Relaxed point defects in Cu2HgGeTe2S2 (Fmm2)

Each is one defect in a periodic cell, named by the atoms that it adds and removes. Nearby atoms may have rearranged, and its site needn't be the most stable one. Unless it was free, the lattice is the bulk crystal's, which may come from another functional.

Cu in place of one S atom (Cu13Ge6Hg6S11Te12, charge -3), loosely relaxed in r2SCAN:
48
Lattice="-4.1426 8.3323 5.6008 -4.1426 8.3323 -5.6008 -8.2853 -8.3323 0" pbc="T T T"
S -6.296 8.236 -4.567
S -10.19 -0.069 -4.528
S -10.465 4.064 -4.516
Ge -4.419 4.604 -3.361
Hg -8.118 4.155 -3.277
Ge -8.325 -0.049 -3.21
Ge -8.201 8.224 -3.243
Ge -12.261 4.147 -3.035
Hg -4.281 8.146 -2.926
Te -8.046 -2.038 -1.564
Te -12.271 6.306 -1.632
Te -8.203 10.201 -1.56
Te -8.061 1.939 -1.53
Te -8.126 6.309 -1.486
Te -4.061 2.564 -1.415
Te -12.28 2.13 -1.278
Te -3.833 6.328 -0.868
Cu -10.41 10.207 -0.209
Cu -10.045 2.308 -0.055
Cu -14.359 6.267 -0.143
Cu -10.21 14.516 -0.092
Cu -10.296 6.208 -0.019
Cu -14.403 10.337 -0.011
Cu -6.026 -2.174 0.127
Cu -6.053 2.053 0.145
Cu -2.004 2.063 0.134
Cu -6.223 10.394 0.069
Cu -6.166 6.391 0.219
Cu -9.828 -2.2 0.26
Cu -11.092 0.023 0.288
S -10.304 12.286 0.71
S -6.535 12.561 0.865
S -6.502 4.174 1.049
S -10.59 8.279 1.043
S -5.871 -0.074 1.061
S -10.171 4.202 1.123
S -6.462 8.43 1.248
S -9.979 -4.25 1.283
Hg -9.024 -0.005 1.736
Ge -4.316 8.523 2.093
Ge -8.335 4.109 2.434
Hg -13.052 4.061 2.617
Hg -4.417 4.225 2.682
Hg -8.633 8.574 2.804
Te -8.316 1.954 3.877
Te -4.046 6.596 3.981
Te -8.204 6.111 4.088
Te -12.426 1.891 4.169

Cu in place of one Te atom (Cu13Ge6Hg6S12Te11, charge +1), loosely relaxed in r2SCAN:
48
Lattice="-4.1426 8.3323 5.6008 -4.1426 8.3323 -5.6008 -8.2853 -8.3323 0" pbc="T T T"
Cu -10.328 2.085 -5.327
S -10.2 -0.033 -4.533
Ge -8.29 -0.052 -3.261
Ge -4.147 4.152 -3.272
Ge -8.325 8.388 -3.259
Ge -12.442 4.175 -3.215
Hg -8.327 4.175 -3.078
Hg -4.362 8.314 -2.997
Te -8.263 -2.066 -1.572
Te -3.932 2.189 -1.569
Te -8.144 1.886 -1.538
Te -12.362 2.262 -1.507
Te -12.358 6.109 -1.515
Te -4.084 6.051 -1.504
Te -8.246 6.457 -1.506
Te -8.281 10.355 -1.548
Cu -6.186 -2.036 -0.082
Cu -6.037 2.038 -0.059
Cu -10.224 2.128 -0.084
Cu -10.411 10.427 -0.073
Cu -10.251 14.552 -0.056
Cu -10.271 -2.052 0.016
Cu -14.427 6.221 0.026
Cu -10.309 6.215 0.039
Cu -6.161 6.24 -0.004
Cu -6.186 10.445 -0.024
Cu -2.059 2.159 0.209
S -10.607 0.06 0.93
S -6.469 -4.14 0.996
S -6.022 -0.017 1.001
S -2.285 0.012 0.967
S -10.192 4.137 1.027
S -6.47 4.126 0.961
S -10.585 8.336 0.974
S -6.003 8.348 0.976
S -10.151 12.493 0.996
S -6.41 12.49 1.021
S -10.131 -4.127 1.056
Ge -12.458 0.339 2.325
Ge -8.341 4.142 2.339
Hg -8.466 -0.033 2.441
Hg -8.359 8.281 2.414
Hg -4.479 4.381 2.628
Hg -12.517 3.724 2.691
Te -8.42 2.213 4.079
Te -8.212 6.073 4.067
Te -4.037 6.67 4.115
Cu -12.425 1.723 4.267

Cu in place of one Te atom (Cu13Ge6Hg6S12Te11, charge -1), loosely relaxed in r2SCAN:
48
Lattice="-4.1426 8.3323 5.6008 -4.1426 8.3323 -5.6008 -8.2853 -8.3323 0" pbc="T T T"
S -6.04 4.151 -4.575
Ge -8.28 -0.057 -3.311
Ge -4.133 4.159 -3.316
Ge -8.334 8.46 -3.306
Ge -12.459 4.249 -3.209
Hg -8.372 4.167 -3.053
Hg -4.334 8.375 -3.068
Te -8.191 -2.145 -1.69
Te -4.057 6.09 -1.561
Te -8.241 6.493 -1.578
Te -8.321 10.432 -1.584
Te -8.182 1.866 -1.535
Te -12.412 2.301 -1.516
Te -3.957 2.257 -1.537
Te -12.348 6.166 -1.477
Cu -10.207 -2.097 -0.109
Cu -6.174 -2.036 -0.089
Cu -6.081 2.07 -0.058
Cu -10.275 2.161 -0.077
Cu -6.15 6.197 -0.109
Cu -10.439 10.449 -0.097
Cu -1.868 2.208 0.044
Cu -10.248 6.233 0.026
Cu -6.256 10.416 -0.002
Cu -10.207 14.552 -0.031
Cu -6.439 -6.245 0.083
Cu -14.401 6.157 0.111
S -10.566 0.005 0.809
S -2.284 0.082 0.926
S -6.431 4.147 0.94
S -6.089 8.264 0.885
S -6.461 -4.116 1.035
S -6.051 0.005 0.992
S -10.143 4.171 1.031
S -14.317 8.332 1.009
S -10.541 8.361 0.951
S -10.2 -4.083 1.105
S -6.378 12.446 1.102
Ge -12.492 0.692 2.009
Ge -8.313 4.185 2.311
Hg -8.565 0.005 2.45
Hg -8.327 8.348 2.434
Hg -4.397 4.496 2.553
Hg -12.44 3.343 3.912
Te -8.471 2.261 4.067
Te -8.175 6.111 4.065
Te -3.973 6.715 4.195
Cu -12.496 0.889 4.421

Cu in place of one Te atom (Cu13Ge6Hg6S12Te11, charge -3), relaxed in r2SCAN:
48
Lattice="-4.1426 8.3323 5.6008 -4.1426 8.3323 -5.6008 -8.2853 -8.3323 0" pbc="T T T"
Cu -10.368 2.187 -5.473
S -6.054 4.236 -4.59
S -10.563 4.286 -4.519
Ge -8.378 8.273 -3.628
Ge -8.319 -0.045 -3.302
Ge -4.178 4.212 -3.286
Ge -12.426 4.254 -3.192
Hg -8.325 4.267 -2.963
Hg -4.332 8.367 -3.012
Te -8.311 -2.197 -1.824
Te -8.244 1.907 -1.566
Te -8.337 10.143 -1.62
Te -12.434 2.317 -1.458
Te -4.032 2.269 -1.489
Te -4.133 6.11 -1.467
Te -8.351 6.55 -1.503
Te -12.389 6.169 -1.429
Cu -10.217 -1.96 -0.101
Cu -6.348 -1.981 -0.128
Cu -6.168 2.047 -0.016
Cu -10.289 2.204 -0.03
Cu -1.906 2.342 -0.039
Cu -14.539 6.213 0.003
Cu -6.262 6.213 -0.035
Cu -10.357 10.49 -0.05
Cu -6.311 10.451 -0.002
Cu -10.297 6.216 0.123
S -1.494 0.19 0.486
S -10.658 0.08 0.885
S -6.139 8.3 0.932
S -10.069 -4.022 0.997
S -6.406 -0.001 1.037
S -6.473 4.143 0.987
S -14.338 8.39 0.975
S -10.569 8.387 0.985
S -6.48 12.506 1.069
S -10.188 4.155 1.159
Ge -12.567 0.432 2.292
Hg -8.6 -0.011 2.429
Ge -8.305 4.196 2.371
Hg -4.215 4.087 2.519
Hg -8.338 8.354 2.451
Hg -12.017 3.262 3.835
Te -3.99 6.487 3.814
Te -8.352 2.253 4.091
Te -8.253 6.153 4.151
Cu -12.322 0.889 4.707
Cu -6.012 6.245 5.399

Cu in place of one Hg atom (Cu13Ge6Hg5S12Te12, charge -1), relaxed in r2SCAN:
48
Lattice="-4.1426 8.3323 5.6008 -4.1426 8.3323 -5.6008 -8.2853 -8.3323 0" pbc="T T T"
Cu -10.312 2.057 -5.545
Cu -6.108 6.285 -5.5
S -10.307 -0.004 -4.491
S -5.997 4.165 -4.539
S -6.261 8.345 -4.477
Cu -4.256 8.314 -3.291
Ge -8.403 -0.001 -3.22
Ge -12.477 4.076 -3.201
Ge -4.144 4.248 -3.199
Ge -8.201 8.344 -3.225
Hg -8.457 4.179 -3.057
Te -12.397 2.005 -1.679
Te -4.086 6.319 -1.662
Te -8.255 -1.922 -1.478
Te -8.233 1.927 -1.487
Te -4.07 2.288 -1.487
Te -12.377 6.043 -1.491
Te -8.22 6.426 -1.477
Te -8.21 10.271 -1.481
Cu -10.402 2.1 -0.07
Cu -10.392 -2.115 -0.021
Cu -6.153 -2.063 -0.004
Cu -6.15 2.059 0.034
Cu -1.998 2.065 0.037
Cu -10.305 6.231 0.031
Cu -14.469 6.296 0.024
Cu -6.085 6.278 -0.05
Cu -10.314 10.443 0.006
Cu -6.078 10.391 -0.022
S -10.167 -4.184 1.035
S -6.465 -4.16 1.011
S -10.584 0.003 0.986
S -10.167 4.139 1.017
S -6.449 4.173 0.978
S -10.67 8.335 0.998
S -6.44 12.494 0.982
S -5.932 -0.013 1.056
S -6.019 8.32 1.053
Ge -4.161 8.337 2.349
Ge -8.316 4.18 2.361
Hg -8.426 -0.034 2.536
Hg -12.594 4.18 2.503
Hg -4.294 4.155 2.496
Hg -8.529 8.369 2.564
Te -12.363 1.937 4.081
Te -8.242 2.241 4.093
Te -8.183 6.113 4.113
Te -4.092 6.408 4.077

Cu in place of one Ge atom (Cu13Ge5Hg6S12Te12, charge -3), loosely relaxed in r2SCAN:
48
Lattice="-4.1426 8.3323 5.6008 -4.1426 8.3323 -5.6008 -8.2853 -8.3323 0" pbc="T T T"
S -6.025 4.11 -4.535
Ge -8.276 0.03 -3.261
Ge -8.321 8.332 -3.263
Ge -4.171 4.125 -3.216
Ge -12.457 4.211 -3.23
Hg -8.495 4.214 -3.131
Hg -4.301 8.329 -3.098
Te -8.23 -1.899 -1.561
Te -8.196 1.976 -1.548
Te -4.098 2.207 -1.468
Te -12.382 2.258 -1.509
Te -4.065 6.092 -1.492
Te -8.212 6.416 -1.52
Te -8.213 10.255 -1.536
Te -12.359 6.108 -1.44
Cu -10.274 -2.076 0.037
Cu -6.178 -2.048 -0.016
Cu -10.292 2.097 -0.03
Cu -6.16 2.062 0.045
Cu -1.962 2.146 -0.004
Cu -14.527 6.223 -0.008
Cu -6.154 6.252 0.045
Cu -10.292 10.397 -0.014
Cu -6.164 10.382 0.048
Cu -10.261 14.544 0.022
Cu -10.263 6.231 0.055
S -10.551 0.019 0.897
S -6.473 -4.155 0.966
S -2.322 0.004 0.973
S -6.444 4.155 1.028
S -14.282 8.308 1.029
S -10.526 8.331 1.041
S -6.042 8.313 0.991
S -6.45 12.459 1.036
S -10.171 -4.131 1.082
S -6.052 -0.019 1.067
S -10.126 4.138 1.054
Cu -12.408 -0.01 2.159
Ge -8.3 4.164 2.394
Hg -8.097 8.343 2.383
Hg -8.697 -0.026 2.515
Hg -12.624 4.054 2.703
Hg -4.333 4.307 2.73
Te -12.394 1.758 4.08
Te -8.249 2.217 4.12
Te -8.228 6.119 4.115
Te -4.113 6.6 4.109
Cu -10.391 2.046 5.588

Cu in place of one Ge atom (Cu13Ge5Hg6S12Te12, charge -2, atomic moments summing to 0.8 μB), loosely relaxed in r2SCAN:
48
Lattice="-4.1426 8.3323 5.6008 -4.1426 8.3323 -5.6008 -8.2853 -8.3323 0" pbc="T T T"
S -10.129 -0.02 -4.55
S -6.023 4.129 -4.547
Ge -8.264 0.002 -3.255
Ge -8.332 8.354 -3.251
Ge -4.174 4.142 -3.215
Ge -12.457 4.201 -3.227
Hg -8.483 4.207 -3.117
Hg -4.321 8.341 -3.081
Te -8.227 -1.946 -1.562
Te -8.183 1.951 -1.546
Te -4.105 2.207 -1.482
Te -12.371 2.257 -1.498
Te -12.352 6.116 -1.462
Te -4.064 6.106 -1.492
Te -8.23 6.425 -1.516
Te -8.213 10.308 -1.539
Cu -10.266 -2.098 0.027
Cu -6.18 -2.046 -0.012
Cu -10.263 2.07 -0.035
Cu -6.159 2.058 0.047
Cu -1.989 2.136 0.002
Cu -14.499 6.222 -0.006
Cu -6.158 6.259 0.021
Cu -10.288 10.398 -0.007
Cu -6.168 10.379 0.048
Cu -10.261 14.541 0.011
Cu -10.276 6.213 0.064
S -10.54 -0.009 0.904
S -6.473 -4.158 0.976
S -2.334 0.003 0.988
S -6.449 4.164 1.013
S -10.523 8.322 1.037
S -6.057 8.308 1.003
S -6.451 12.472 1.018
S -10.175 -4.147 1.083
S -6.049 -0.015 1.063
S -10.128 4.113 1.057
Cu -12.41 0.027 2.168
Ge -8.297 4.163 2.398
Hg -8.123 8.342 2.398
Hg -8.686 -0.003 2.524
Hg -12.606 4.015 2.646
Hg -4.346 4.358 2.666
Te -12.405 1.745 4.11
Te -8.249 2.217 4.129
Te -8.232 6.128 4.112
Te -4.102 6.627 4.119
Cu -10.39 2.049 5.598

Hg in place of one S atom (Cu12Ge6Hg7S11Te12, charge +2), relaxed in r2SCAN:
48
Lattice="-4.1426 8.3323 5.6008 -4.1426 8.3323 -5.6008 -8.2853 -8.3323 0" pbc="T T T"
Cu -6.235 6.215 -5.515
S -10.259 -0.023 -4.593
S -6.062 4.151 -4.555
S -6.402 8.291 -4.548
Ge -8.423 0.02 -3.252
Ge -12.414 4.14 -3.233
Ge -4.21 4.158 -3.22
Ge -8.264 8.331 -3.202
Hg -8.453 4.229 -3.116
Hg -4.201 8.327 -3.047
Te -12.51 6.118 -1.554
Te -8.173 -1.915 -1.507
Te -8.118 1.97 -1.53
Te -4.054 2.195 -1.536
Te -8.308 6.426 -1.476
Te -8.255 10.26 -1.484
Te -12.408 2.233 -1.432
Te -4.168 6.073 -1.447
Cu -10.237 -2.626 -0.301
Cu -10.183 2.592 -0.331
Cu -6.258 -6.282 -0.006
Cu -6.065 -2.107 -0.02
Cu -6.067 2.105 0.031
Cu -14.594 6.262 -0.038
Cu -10.442 6.287 -0.046
Cu -6.247 6.324 0.045
Cu -10.385 10.465 -0.037
Cu -2.036 2.018 0.051
Cu -6.22 10.386 0.092
Hg -10.285 0.005 0.655
S -6.538 4.173 0.946
S -10.733 8.373 0.947
S -6.433 -4.187 0.968
S -5.905 -0.019 0.954
S -6.518 12.523 0.989
S -10.157 -4.318 1.117
S -10.266 4.283 1.083
S -6.125 8.337 1.098
Ge -8.375 4.182 2.342
Ge -4.232 8.32 2.327
Hg -7.94 0.024 2.524
Hg -12.721 4.141 2.55
Hg -8.657 8.334 2.463
Hg -4.534 4.149 2.594
Te -8.195 6.134 4.04
Te -12.444 1.891 4.085
Te -8.344 2.25 4.064
Te -4.216 6.421 4.076

Hg in place of one S atom (Cu12Ge6Hg7S11Te12, charge -2), loosely relaxed in r2SCAN:
48
Lattice="-4.1426 8.3323 5.6008 -4.1426 8.3323 -5.6008 -8.2853 -8.3323 0" pbc="T T T"
S -10.548 4.103 -4.53
S -6.321 8.185 -4.521
Ge -4.399 4.508 -3.275
Ge -8.381 -0.036 -3.223
Hg -8.222 4.187 -3.246
Ge -8.208 8.251 -3.194
Ge -12.38 4.194 -3.118
Hg -4.181 8.34 -3.019
Te -7.972 -2.058 -1.627
Te -12.335 6.282 -1.606
Te -8.058 1.946 -1.547
Te -8.181 6.329 -1.466
Te -8.183 10.223 -1.516
Te -12.341 2.26 -1.353
Te -4.065 2.481 -1.423
Te -3.918 6.338 -1.09
Cu -9.945 -2.794 -0.312
Cu -10.099 2.492 -0.26
Cu -14.423 6.255 -0.118
Cu -10.313 10.234 -0.098
Cu -10.33 6.215 -0.018
Cu -14.445 10.383 -0.018
Cu -10.266 14.477 -0.01
Cu -2.049 1.949 0.14
Cu -6.195 10.407 0.115
Cu -6.032 -2.149 0.165
Cu -6.058 2.081 0.163
Cu -6.167 6.399 0.156
Hg -10.542 -0.221 0.429
S -10.327 12.306 0.821
S -6.529 12.562 0.913
S -6.501 4.199 1.026
S -14.356 8.289 1.009
S -10.647 8.273 1.025
S -5.867 -0.046 1.07
S -10.189 4.217 1.124
S -10.12 -4.357 1.244
S -6.43 8.415 1.221
Hg -8.556 0.234 2.129
Ge -4.334 8.451 2.181
Ge -8.334 4.214 2.419
Hg -12.98 3.998 2.588
Hg -4.467 4.213 2.689
Hg -8.665 8.556 2.717
Te -8.247 2.21 4.066
Te -8.209 6.174 4.106
Te -4.116 6.534 4.06
Te -12.444 1.864 4.197

Hg in place of one S atom (Cu12Ge6Hg7S11Te12, charge -4), loosely relaxed in r2SCAN:
48
Lattice="-4.1426 8.3323 5.6008 -4.1426 8.3323 -5.6008 -8.2853 -8.3323 0" pbc="T T T"
S -10.239 0.005 -4.568
S -6.376 8.252 -4.533
Ge -4.52 4.567 -3.352
Ge -12.453 3.903 -3.346
Hg -8.189 4.254 -3.329
Ge -8.407 0.001 -3.245
Ge -8.253 8.293 -3.201
Hg -4.376 8.222 -2.853
Te -8.01 -2.014 -1.614
Te -8.048 2 -1.585
Te -4.094 2.486 -1.514
Te -12.348 5.955 -1.517
Te -8.133 6.351 -1.476
Te -8.257 10.286 -1.547
Te -12.332 2.14 -1.178
Te -3.837 6.259 -0.996
Cu -10.051 2.642 -0.303
Cu -10.515 10.222 -0.293
Cu -10.289 6.237 -0.052
Cu -14.438 6.278 -0.068
Cu -5.922 -2.121 -0.029
Cu -9.821 -2.281 0.149
Cu -6.043 2.056 0.105
Cu -6.268 10.383 0.128
Cu -10.296 14.506 0.053
Cu -2.111 2.062 0.155
Cu -6.117 6.402 0.177
Hg -10.769 0.193 0.487
S -10.329 12.258 0.681
S -6.138 -4.191 0.874
S -6.612 12.557 0.915
S -5.874 -0.068 1.016
S -6.499 4.158 0.988
S -10.695 8.3 0.963
S -10.197 4.29 1.144
S -2.18 4.138 1.162
S -6.456 8.396 1.26
Hg -8.662 -0.555 2.013
Ge -4.419 8.488 2.315
Ge -8.325 4.104 2.385
Hg -4.377 4.32 2.533
Hg -13.141 4.067 2.665
Hg -8.771 8.559 2.654
Te -8.339 1.89 3.724
Te -8.107 6.148 3.947
Te -4.134 6.546 4.13
Te -12.463 1.966 4.287
Cu -10.182 2.058 5.503

Hg in place of one S atom (Cu12Ge6Hg7S11Te12, charge -3, atomic moments summing to 0.7 μB), loosely relaxed in r2SCAN:
48
Lattice="-4.1426 8.3323 5.6008 -4.1426 8.3323 -5.6008 -8.2853 -8.3323 0" pbc="T T T"
S -10.232 -0.01 -4.555
S -10.455 4.118 -4.59
S -6.327 8.186 -4.51
Hg -8.222 4.203 -3.29
Ge -4.437 4.523 -3.31
Ge -8.387 -0.009 -3.212
Ge -12.422 4.112 -3.15
Ge -8.211 8.268 -3.179
Hg -4.232 8.405 -2.944
Te -7.982 -2.05 -1.626
Te -8 1.976 -1.558
Te -12.366 6.232 -1.572
Te -4.049 2.481 -1.471
Te -8.184 6.325 -1.472
Te -8.171 10.255 -1.518
Te -12.281 2.226 -1.187
Te -3.935 6.33 -1.094
Cu -9.967 -2.722 -0.285
Cu -9.998 2.455 -0.191
Cu -14.452 6.278 -0.086
Cu -10.323 10.222 -0.136
Cu -10.329 6.211 -0.025
Cu -14.419 10.391 -0.022
Cu -10.281 14.48 0.005
Cu -6.021 -2.13 0.141
Cu -2.05 1.938 0.137
Cu -6.191 10.383 0.147
Cu -5.991 2.114 0.164
Cu -6.172 6.402 0.155
Hg -10.606 -0.144 0.415
S -10.309 12.29 0.775
S -6.56 12.562 0.914
S -6.464 4.208 1.034
S -10.664 8.278 1.015
S -5.855 -0.031 1.058
S -10.158 4.228 1.131
S -1.993 3.989 1.181
S -6.44 8.388 1.256
Hg -8.578 0.076 2.128
Ge -4.345 8.428 2.212
Ge -8.304 4.197 2.417
Hg -13.062 4.005 2.637
Hg -4.304 4.242 2.563
Hg -8.701 8.55 2.698
Te -8.249 2.15 4.004
Te -8.201 6.172 4.08
Te -4.136 6.515 4.084
Te -12.432 1.871 4.214

Hg in place of one Te atom (Cu12Ge6Hg7S12Te11, charge -2), relaxed in r2SCAN:
48
Lattice="-4.1426 8.3323 5.6008 -4.1426 8.3323 -5.6008 -8.2853 -8.3323 0" pbc="T T T"
Cu -6.115 6.3 -5.484
Cu -9.9 2.219 -5.084
Hg -4.239 8.212 -3.589
Ge -4.155 4.144 -3.288
Ge -8.018 -0.143 -3.191
Ge -8.653 8.348 -3.21
Hg -8.333 4.121 -3.114
Ge -12.451 4.166 -3.148
Te -8.2 -2.278 -1.759
Te -4.092 6.161 -1.656
Te -8.174 1.872 -1.552
Te -12.422 2.088 -1.611
Te -8.306 10.367 -1.594
Te -4.011 2.233 -1.517
Te -8.282 6.382 -1.534
Te -12.412 6.075 -1.404
Hg -8.265 -6.691 -0.22
Cu -10.256 -2.132 -0.201
Cu -6.243 -2.019 -0.137
Cu -10.312 2.041 -0.141
Cu -6.12 6.18 -0.095
Cu -10.372 10.381 -0.079
Cu -6.145 2.047 -0.027
Cu -6.198 10.394 -0.043
Cu -14.526 6.211 0.082
Cu -10.276 6.16 0.051
Cu -2.441 2.23 0.518
S -10.55 -0.066 0.815
S -6.094 8.25 0.852
S -6.468 -4.059 1.044
S -6.314 -0.026 1.014
S -2.761 0.018 0.993
S -10.123 4.05 1.008
S -6.407 4.142 0.967
S -13.887 8.333 1.017
S -10.343 8.307 1.019
S -6.455 12.446 1.032
S -10.176 12.477 1.01
S -10.187 -4.045 1.14
Ge -12.483 0.473 2.147
Ge -8.289 4.138 2.315
Hg -8.642 -0.124 2.487
Hg -8.151 8.289 2.491
Hg -4.43 4.524 2.747
Hg -12.247 3.215 3.026
Te -8.356 2.177 4.043
Te -8.189 6.046 4.111
Te -4.106 6.834 4.186

Hg in place of one Te atom (Cu12Ge6Hg7S12Te11, charge -4), loosely relaxed in r2SCAN:
48
Lattice="-4.1426 8.3323 5.6008 -4.1426 8.3323 -5.6008 -8.2853 -8.3323 0" pbc="T T T"
Cu -6.22 6.328 -5.557
Cu -9.762 2.17 -5.179
S -10.077 4.281 -4.566
Ge -12.518 4.105 -3.591
Ge -4.152 4.178 -3.389
Hg -4.285 8.473 -3.295
Ge -8.635 8.369 -3.177
Ge -8.075 -0.107 -3.127
Hg -8.128 4.231 -3.014
Te -8.17 -2.31 -1.726
Te -4.002 2.213 -1.674
Te -4.105 6.176 -1.744
Te -8.335 10.455 -1.606
Te -8.145 1.938 -1.497
Te -12.428 2.306 -1.537
Te -12.421 5.936 -1.54
Te -8.25 6.471 -1.421
Cu -10.28 -2.171 -0.237
Cu -6.151 -2.103 -0.143
Cu -10.311 2.066 -0.123
Cu -10.411 10.386 -0.124
Cu -6.231 10.422 -0.08
Hg -8.299 -6.466 0.022
Cu -6.049 2.044 -0.043
Cu -10.36 6.135 -0.017
Cu -6.036 6.191 -0.047
Cu -14.438 6.26 0.018
Cu -2.636 2.228 0.502
S -10.524 -0.091 0.783
S -6.211 -0.06 0.938
S -6.384 4.14 0.942
S -6.004 8.276 0.864
S -10.17 12.507 0.931
S -10.165 4.073 1.003
S -10.472 8.312 0.971
S -6.451 12.49 0.958
S -2.702 0.03 1.06
S -2.468 4.349 1.105
S -13.969 8.347 1.088
Ge -12.4 0.502 2.157
Ge -8.295 4.136 2.238
Hg -8.219 8.298 2.299
Hg -8.561 -0.245 2.419
Hg -4.417 4.711 2.72
Hg -12.41 3.174 3.086
Te -8.337 2.131 3.888
Te -8.178 6.094 3.956
Te -4.119 6.971 4.279

Hg in place of one Te atom (Cu12Ge6Hg7S12Te11, charge -1, atomic moments summing to 0.7 μB), loosely relaxed in r2SCAN:
48
Lattice="-4.1426 8.3323 5.6008 -4.1426 8.3323 -5.6008 -8.2853 -8.3323 0" pbc="T T T"
Cu -9.97 2.161 -5.088
S -10.58 4.255 -4.521
Ge -4.181 4.157 -3.311
Ge -8.111 -0.191 -3.178
Ge -12.457 4.202 -3.181
Ge -8.523 8.33 -3.217
Hg -4.326 8.34 -3.24
Hg -8.298 4.091 -3.078
Te -8.199 -2.316 -1.705
Te -4.024 2.232 -1.552
Te -4.073 6.106 -1.6
Te -8.316 10.339 -1.585
Te -8.155 1.819 -1.527
Te -12.43 2.221 -1.526
Te -12.372 6.111 -1.451
Te -8.254 6.377 -1.528
Hg -8.261 -6.649 -0.402
Cu -10.216 -2.123 -0.13
Cu -6.22 -2.055 -0.108
Cu -10.289 2.07 -0.125
Cu -6.133 6.188 -0.073
Cu -10.392 10.373 -0.076
Cu -6.109 2.042 -0.012
Cu -10.267 6.173 0.038
Cu -6.257 10.387 -0.013
Cu -10.262 14.609 0.014
Cu -14.453 6.232 0.063
Cu -2.408 2.231 0.416
S -10.555 -0.04 0.83
S -6.055 8.263 0.898
S -6.18 -0.042 1.001
S -2.544 0.015 1.03
S -10.106 4.086 0.994
S -6.39 4.13 0.987
S -10.45 8.292 1.006
S -10.192 12.48 0.986
S -6.491 12.472 0.98
S -10.209 -4.057 1.145
S -14.079 8.294 1.127
Ge -12.459 0.43 2.19
Ge -8.288 4.133 2.315
Hg -8.573 -0.071 2.453
Hg -8.245 8.284 2.453
Hg -12.45 3.246 2.69
Hg -4.427 4.477 2.738
Te -8.377 2.19 4.067
Te -8.197 6.055 4.085
Te -4.056 6.777 4.16

Hg in place of one Te atom (Cu12Ge6Hg7S12Te11, charge -3, atomic moments summing to 0.7 μB), loosely relaxed in r2SCAN:
48
Lattice="-4.1426 8.3323 5.6008 -4.1426 8.3323 -5.6008 -8.2853 -8.3323 0" pbc="T T T"
Cu -9.834 2.146 -5.135
S -9.935 -0.009 -4.456
S -10.047 4.274 -4.517
Ge -12.495 4.197 -3.639
Ge -4.144 4.176 -3.38
Ge -8.546 8.354 -3.174
Hg -4.387 8.494 -3.164
Ge -8.129 -0.156 -3.132
Hg -8.078 4.186 -2.989
Te -4.032 2.19 -1.7
Te -4.107 6.162 -1.717
Te -8.204 -2.316 -1.623
Te -12.429 2.383 -1.596
Te -8.332 10.408 -1.561
Te -8.137 1.868 -1.484
Te -12.414 5.977 -1.55
Te -8.24 6.447 -1.419
Cu -10.317 -2.12 -0.16
Cu -10.319 2.088 -0.175
Hg -8.3 -6.388 -0.127
Cu -6.133 -2.115 -0.123
Cu -10.429 10.368 -0.102
Cu -6.189 10.446 -0.059
Cu -2.062 -2.041 0.004
Cu -6.045 2.043 -0.02
Cu -10.366 6.154 -0.022
Cu -6.052 6.199 -0.043
Cu -14.417 6.269 0.03
Cu -2.608 2.213 0.417
S -10.574 -0.023 0.812
S -5.967 8.305 0.87
S -10.156 12.496 0.936
S -6.443 12.512 0.949
S -6.138 -0.065 0.967
S -2.605 0.019 1.033
S -10.15 4.091 0.976
S -6.383 4.135 0.958
S -10.518 8.291 0.988
S -2.491 4.326 1.082
Ge -12.418 0.475 2.216
Ge -8.294 4.13 2.244
Hg -8.215 8.282 2.285
Hg -8.552 -0.184 2.426
Hg -4.389 4.617 2.724
Hg -12.404 3.225 2.79
Te -8.367 2.157 3.928
Te -8.192 6.093 3.951
Te -4.098 6.902 4.255

Hg in place of one Cu atom (Cu11Ge6Hg7S12Te12, charge +1), loosely relaxed in r2SCAN:
48
Lattice="-4.1426 8.3323 5.6008 -4.1426 8.3323 -5.6008 -8.2853 -8.3323 0" pbc="T T T"
S -6.001 4.153 -4.559
S -10.562 4.327 -4.488
S -10.183 -0.178 -4.404
Ge -8.271 -0.035 -3.204
Ge -12.463 4.195 -3.207
Ge -4.154 4.169 -3.228
Ge -8.345 8.346 -3.233
Hg -8.303 4.176 -3.027
Hg -4.507 8.325 -2.983
Te -8.2 -1.937 -1.464
Te -8.228 1.908 -1.502
Te -12.371 2.254 -1.508
Te -4.155 2.257 -1.49
Te -12.36 6.12 -1.485
Te -4.066 6.09 -1.5
Te -8.247 6.448 -1.494
Te -8.175 10.281 -1.522
Cu -10.293 -2.101 0.028
Cu -6.127 -2.005 0.007
Cu -10.307 2.107 -0.019
Cu -14.418 6.21 0.021
Cu -10.299 6.226 0.028
Cu -6.164 6.275 -0.033
Cu -6.143 10.366 0.031
Cu -10.294 14.555 0.022
Cu -6.196 2.1 0.065
Cu -2.141 2.122 0.093
Cu -10.19 10.406 0.087
S -10.606 0.013 0.953
S -6.034 0.023 1.041
S -2.35 -0.01 0.979
S -10.171 4.145 1.021
S -6.466 4.208 0.969
S -10.584 8.317 0.99
S -6.02 8.298 1.026
S -6.462 12.458 0.975
S -10.158 -4.158 1.058
Ge -8.315 4.215 2.332
Ge -4.172 8.279 2.333
Hg -12.547 4.275 2.415
Hg -8.515 -0.065 2.458
Hg -4.345 4.186 2.52
Hg -8.427 8.34 2.529
Te -7.961 2.198 3.934
Te -12.619 1.952 3.981
Te -8.207 6.096 4.097
Te -4.069 6.412 4.118
Hg -10.281 2.025 5.38
